Relaxed structures: I4/mcm CuAl2(110) on P3221 SiO2(01-11)

5 cells of CuAl2(110) on 3 of SiO2(01-11), with [1-11] along [2-1-10]; the film is strained by +0.5% and −2.0% in the plane and +0.6% along its normal. The learned potential PET-MAD placed the film on the substrate, for up to three pairs of terminations. DFT then relaxed up to 6 Å on each side of the interface, with the rest of the substrate held and the rest of the film rigid, and the same atoms of each slab alone.

The strained slab of I4/mcm CuAl2(110) alone (60 Al and 30 Cu atoms), relaxed in r2SCAN+rVV10:
90
Lattice="4.874 0 0 -2.437 20.5212 0 0 0 25.6" pbc="T T F"
Al 0.305 1.281 7.288
Al 2.692 2.586 7.289
Al 2.742 5.386 7.288
Al 0.255 6.69 7.289
Al 0.305 9.49 7.288
Al 2.692 10.794 7.289
Al 2.742 13.594 7.288
Al 0.255 14.899 7.289
Al 0.305 17.698 7.288
Al -2.182 19.003 7.289
Al 0.281 3.986 8.515
Al 2.718 8.09 8.515
Al 0.281 12.195 8.515
Al 2.718 16.299 8.515
Al 0.281 20.403 8.515
Cu 3.937 1.934 9.448
Cu 2.719 3.986 9.432
Cu 1.5 6.038 9.448
Cu 0.282 8.091 9.432
Cu -0.937 10.143 9.448
Cu 2.719 12.195 9.432
Cu 1.5 14.247 9.448
Cu 0.282 16.299 9.432
Cu -0.937 18.351 9.448
Cu -2.155 20.403 9.432
Al 1.5 1.934 10.117
Al 3.937 6.039 10.117
Al 1.5 10.143 10.117
Al -0.937 14.247 10.117
Al 1.5 18.351 10.117
Al 3.893 0.522 11.548
Al 3.986 3.345 11.548
Al 1.456 4.627 11.548
Al 1.549 7.45 11.548
Al -0.981 8.731 11.548
Al -0.888 11.554 11.548
Al 1.456 12.835 11.548
Al 1.549 15.658 11.548
Al -0.981 16.939 11.548
Al -0.888 19.762 11.548
Al 1.505 1.934 12.863
Al 3.942 6.038 12.863
Al 1.505 10.142 12.863
Al -0.932 14.246 12.863
Al 1.505 18.351 12.863
Cu 3.94 1.933 13.641
Cu 1.504 6.038 13.641
Cu -0.933 10.142 13.641
Cu 1.504 14.246 13.641
Cu -0.933 18.35 13.641
Cu 2.722 3.986 13.652
Cu 0.285 8.09 13.652
Cu 2.722 12.194 13.652
Cu 0.285 16.298 13.652
Cu -2.152 20.402 13.652
Al 0.287 3.985 14.413
Al 2.724 8.089 14.413
Al 0.287 12.193 14.413
Al 2.724 16.297 14.413
Al 0.287 20.402 14.413
Al 0.301 1.292 15.748
Al 2.699 2.58 15.746
Al 2.738 5.397 15.748
Al 0.262 6.684 15.746
Al 0.301 9.501 15.748
Al 2.699 10.788 15.746
Al 2.738 13.605 15.748
Al 0.262 14.892 15.746
Al 0.301 17.709 15.748
Al -2.175 18.997 15.746
Al 0.281 3.989 17.133
Al 2.718 8.093 17.133
Al 0.281 12.197 17.133
Al 2.718 16.301 17.133
Al 0.281 20.406 17.133
Cu 2.717 3.988 17.841
Cu 0.28 8.093 17.841
Cu 2.717 12.197 17.841
Cu 0.28 16.301 17.841
Cu -2.157 20.405 17.841
Cu 3.936 1.937 17.879
Cu 1.499 6.041 17.879
Cu -0.938 10.145 17.879
Cu 1.499 14.249 17.879
Cu -0.938 18.353 17.879
Al 1.499 1.935 18.316
Al 3.936 6.039 18.316
Al 1.499 10.143 18.316
Al -0.938 14.247 18.316
Al 1.499 18.352 18.316

The interface (60 Al, 30 Cu, 108 O and 54 Si atoms), relaxed in r2SCAN+rVV10:
252
Lattice="4.874 0 0 -2.437 20.5212 0 0 0 44.8" pbc="T T F"
O 3.545 5.478 6.623
O 1.108 12.318 6.623
O -1.329 19.159 6.623
O 1.809 3.472 7.422
O -0.628 10.313 7.422
O 1.808 17.153 7.422
Si 2.731 4.816 7.737
Si 0.294 11.656 7.737
Si -2.143 18.496 7.737
O -0.113 1.616 7.887
O 2.324 8.456 7.887
O -0.113 15.297 7.887
Si 1.31 2.265 8.307
Si 3.747 9.106 8.307
Si 1.31 15.946 8.307
O 2.303 0.99 8.436
O -0.134 7.83 8.436
O 2.303 14.671 8.436
O 1.646 5.864 8.526
O -0.791 12.705 8.526
O 1.646 19.545 8.526
Si 3.807 0.562 8.592
Si 1.37 7.403 8.592
Si -1.067 14.243 8.592
O 3.58 4.306 9.095
O 1.143 11.146 9.095
O -1.294 17.987 9.095
O 1.1 2.708 9.868
O 3.537 9.549 9.868
O 1.1 16.389 9.868
O 4.152 0.84 10.538
O 1.715 7.68 10.538
O -0.722 14.52 10.538
Si 3.594 4.703 10.626
Si 1.157 11.543 10.626
Si -1.28 18.384 10.626
O -0.288 5.973 10.91
O 2.149 12.813 10.91
O -0.288 19.654 10.91
Si 0.173 2.236 11.06
Si 2.61 9.077 11.06
Si 0.173 15.917 11.06
O 2.179 5.136 11.261
O -0.258 11.977 11.261
O 2.179 18.817 11.261
O 4.017 3.386 11.489
Si 1.16 6.329 11.48
O 1.58 10.226 11.489
Si -1.277 13.17 11.48
O -0.857 17.067 11.489
Si 1.16 20.01 11.48
O 1.107 1.922 12.316
O 3.544 8.762 12.316
O 1.107 15.603 12.316
O 1.107 6.646 13.056
O -1.33 13.487 13.056
O 1.107 20.327 13.056
Si 1.132 2.183 13.911
Si 3.569 9.024 13.911
Si 1.132 15.864 13.911
O 4.112 5.115 14.06
O 1.675 11.955 14.06
O -0.762 18.796 14.06
O 2.092 3.445 14.232
O -0.345 10.285 14.232
O 2.092 17.125 14.232
Si 0.173 6.402 14.347
Si 2.61 13.243 14.347
Si 0.173 20.083 14.347
O 4.529 2.519 14.462
O 2.092 9.36 14.462
O -0.345 16.2 14.462
O 1.675 0.849 14.634
O -0.762 7.689 14.634
O 1.675 14.53 14.634
Si 3.569 3.78 14.782
Si 1.132 10.621 14.782
Si -1.305 17.461 14.782
O 1.107 6.158 15.637
O -1.33 12.998 15.637
O 1.107 19.839 15.637
O 3.544 4.042 16.378
O 1.107 10.882 16.378
O -1.33 17.723 16.378
Si 1.132 6.419 17.233
Si -1.305 13.259 17.233
Si 1.132 20.1 17.233
O 1.675 2.51 17.381
O -0.762 9.351 17.381
O 1.675 16.191 17.381
O 4.529 0.84 17.553
O 2.092 7.68 17.553
O -0.345 14.521 17.553
Si 2.61 3.797 17.668
Si 0.173 10.638 17.668
Si 2.61 17.478 17.668
O -0.345 6.755 17.783
O 2.092 13.595 17.783
O -0.345 20.436 17.783
O 1.675 5.085 17.956
O -0.762 11.925 17.956
O 1.675 18.765 17.956
Si 1.132 1.176 18.104
Si 3.569 8.016 18.104
Si 1.132 14.857 18.104
O 3.544 3.553 18.959
O 1.107 10.394 18.959
O -1.33 17.234 18.959
O 1.107 1.437 19.699
O 3.544 8.277 19.699
O 1.107 15.118 19.699
Si 3.556 3.852 20.54
Si 1.095 10.671 20.546
O -0.823 13.597 20.548
Si -1.301 17.491 20.564
O 1.658 20.442 20.688
O -0.371 5.139 20.827
O 1.726 6.781 20.786
O -0.334 18.751 20.849
O 2.031 11.942 20.87
Si 0.135 1.224 20.983
O 2.051 4.162 21.005
Si 2.633 8.096 21.035
O -0.415 10.982 21.003
Si 0.144 14.836 20.959
O 2.108 17.858 21.131
O 4.081 2.519 21.248
O 1.646 9.348 21.271
Si -1.333 12.278 21.323
O -0.743 16.152 21.275
Si 1.12 5.414 21.392
Si 1.124 19.111 21.436
O 1.061 14.435 22.216
O 0.975 1.042 22.333
O 3.525 8.005 22.393
O -1.219 12.573 22.893
O 1.086 5.552 22.984
O 1.021 19.405 23.018
Si 1.299 14.778 23.78
O 2.346 16.005 23.836
Si 0.946 1.233 23.944
O 3.868 4.146 23.952
Si 3.896 8.104 23.958
O 0.163 9.208 24.238
O 2.111 10.9 24.193
O -0.623 17.737 24.186
O 1.978 2.414 24.298
Si 0.138 5.256 24.252
Si 2.969 12.284 24.319
Si 0.104 19.168 24.335
O -0.108 15.162 24.457
O -1.037 20.315 24.507
O 4.402 1.647 24.615
O -0.585 6.678 24.557
O 1.907 13.494 24.58
Si -1.212 16.334 24.755
Si 3.381 2.914 24.944
O 2.6 8.446 24.969
Si 1.446 9.737 25.121
O -0.759 12.15 25.42
O 1.028 4.803 25.485
O 1.005 19.303 25.66
Al 0.626 3.923 26.934
Al 2.783 7.962 26.881
Al 0.23 12.111 26.859
Al 0.534 20.271 27.043
Al 2.883 16.192 27.081
Cu 3.109 3.71 27.291
Cu 1.469 10.051 27.412
Cu 1.76 1.79 27.659
Cu 4.038 5.922 27.694
Cu 0.328 7.973 27.651
Cu 2.715 12.076 27.682
Cu 0.439 16.175 27.702
Cu 1.708 18.2 27.744
Cu -0.865 14.134 27.807
Cu -1.88 20.262 27.76
Al 1.559 14.102 28.312
Al 4.224 1.793 28.37
Al 1.663 5.954 28.38
Al -0.926 10.014 28.359
Al -0.743 18.219 28.486
Al 1.739 3.232 29.658
Al 4.198 4.473 29.681
Al 1.609 8.646 29.678
Al 1.538 11.396 29.735
Al 1.733 0.433 29.83
Al 3.993 7.326 29.778
Al -0.808 12.671 29.766
Al -0.832 15.567 29.804
Al 1.663 16.827 29.814
Al 1.65 19.649 29.786
Al 4.103 1.796 31.099
Al 1.654 5.902 31.079
Al -0.816 10.021 31.074
Al 1.638 14.117 31.07
Al -0.798 18.225 31.146
Cu 2.886 3.86 31.841
Cu 1.626 10.004 31.848
Cu 1.66 1.829 31.899
Cu 4.096 5.903 31.859
Cu 0.422 7.958 31.881
Cu 2.836 12.066 31.896
Cu -0.797 14.106 31.872
Cu 0.424 16.162 31.926
Cu 1.643 18.237 31.898
Cu -1.996 20.288 31.925
Al 0.429 3.859 32.674
Al 2.866 7.963 32.674
Al 0.429 12.067 32.674
Al 2.866 16.171 32.674
Al 0.429 20.276 32.674
Al 0.383 1.17 33.996
Al 2.9 2.441 33.998
Al 2.82 5.275 33.996
Al 0.463 6.545 33.998
Al 0.383 9.379 33.996
Al 2.9 10.65 33.998
Al 2.82 13.483 33.996
Al 0.463 14.754 33.998
Al 0.383 17.587 33.996
Al -1.974 18.858 33.998
Al 0.421 3.858 35.391
Al 2.858 7.962 35.391
Al 0.421 12.066 35.391
Al 2.858 16.17 35.391
Al 0.421 20.275 35.391
Cu 1.642 1.806 36.109
Cu 2.858 3.859 36.097
Cu 4.079 5.91 36.109
Cu 0.421 7.963 36.097
Cu 1.642 10.015 36.109
Cu 2.858 12.067 36.097
Cu -0.795 14.119 36.109
Cu 0.421 16.171 36.097
Cu 1.642 18.223 36.109
Cu -2.016 20.276 36.097
Al 4.079 1.806 37.022
Al 1.642 5.91 37.022
Al -0.795 10.015 37.022
Al 1.642 14.119 37.022
Al -0.795 18.223 37.022
Al 1.651 0.41 38.253
Al 1.62 3.204 38.254
Al 4.088 4.514 38.253
Al -0.818 7.308 38.254
Al 1.651 8.619 38.253
Al 1.619 11.412 38.254
Al -0.786 12.723 38.253
Al -0.818 15.517 38.254
Al 1.651 16.827 38.253
Al 1.62 19.621 38.254

The strained slab of I4/mcm CuAl2(110) alone (60 Al and 30 Cu atoms), relaxed in r2SCAN+rVV10:
90
Lattice="4.874 0 0 -2.437 20.5212 0 0 0 25.6" pbc="T T F"
Al 0.416 3.889 7.223
Al 2.853 7.993 7.223
Al 0.416 12.098 7.222
Al 2.853 16.202 7.223
Al 0.416 20.306 7.223
Cu 1.634 1.837 7.74
Cu 2.853 3.889 7.717
Cu 4.071 5.941 7.741
Cu 0.416 7.993 7.716
Cu 1.634 10.045 7.741
Cu 2.853 12.097 7.716
Cu -0.803 14.149 7.741
Cu 0.416 16.201 7.716
Cu 1.634 18.254 7.741
Cu -2.021 20.306 7.716
Al 4.072 1.837 8.467
Al 1.634 5.941 8.468
Al -0.802 10.045 8.468
Al 1.635 14.149 8.467
Al -0.802 18.253 8.467
Al 1.656 0.433 9.836
Al 1.615 3.242 9.836
Al 4.094 4.537 9.836
Al -0.823 7.346 9.836
Al 1.656 8.642 9.836
Al 1.614 11.451 9.836
Al -0.781 12.746 9.836
Al -0.823 15.555 9.836
Al 1.656 16.85 9.836
Al 1.614 19.659 9.836
Al 4.072 1.838 11.173
Al 1.635 5.943 11.174
Al -0.802 10.047 11.173
Al 1.635 14.151 11.173
Al -0.802 18.255 11.173
Cu 1.635 1.838 11.947
Cu 4.072 5.942 11.947
Cu 1.635 10.047 11.947
Cu -0.802 14.151 11.947
Cu 1.635 18.255 11.947
Cu 2.854 3.89 11.963
Cu 0.417 7.994 11.963
Cu 2.854 12.099 11.963
Cu 0.417 16.203 11.963
Cu -2.02 20.307 11.963
Al 0.419 3.891 12.735
Al 2.856 7.996 12.735
Al 0.419 12.1 12.735
Al 2.856 16.204 12.735
Al 0.419 20.308 12.735
Al 0.373 1.203 14.057
Al 2.89 2.474 14.059
Al 2.81 5.307 14.057
Al 0.453 6.578 14.059
Al 0.373 9.412 14.057
Al 2.89 10.683 14.059
Al 2.81 13.516 14.057
Al 0.453 14.787 14.059
Al 0.373 17.62 14.057
Al -1.984 18.891 14.059
Al 0.411 3.89 15.452
Al 2.848 7.995 15.452
Al 0.411 12.099 15.452
Al 2.848 16.203 15.452
Al 0.411 20.307 15.452
Cu 1.632 1.839 16.17
Cu 2.848 3.892 16.157
Cu 4.069 5.943 16.17
Cu 0.411 7.996 16.157
Cu 1.632 10.047 16.17
Cu 2.848 12.1 16.157
Cu -0.805 14.152 16.17
Cu 0.411 16.204 16.157
Cu 1.632 18.256 16.17
Cu -2.026 20.308 16.157
Al 4.069 1.839 17.083
Al 1.632 5.943 17.083
Al -0.805 10.047 17.083
Al 1.632 14.152 17.083
Al -0.805 18.256 17.083
Al 1.641 0.443 18.314
Al 1.609 3.237 18.314
Al 4.078 4.547 18.314
Al -0.828 7.341 18.314
Al 1.641 8.652 18.314
Al 1.609 11.445 18.314
Al -0.796 12.756 18.314
Al -0.828 15.549 18.314
Al 1.641 16.86 18.314
Al 1.609 19.654 18.314
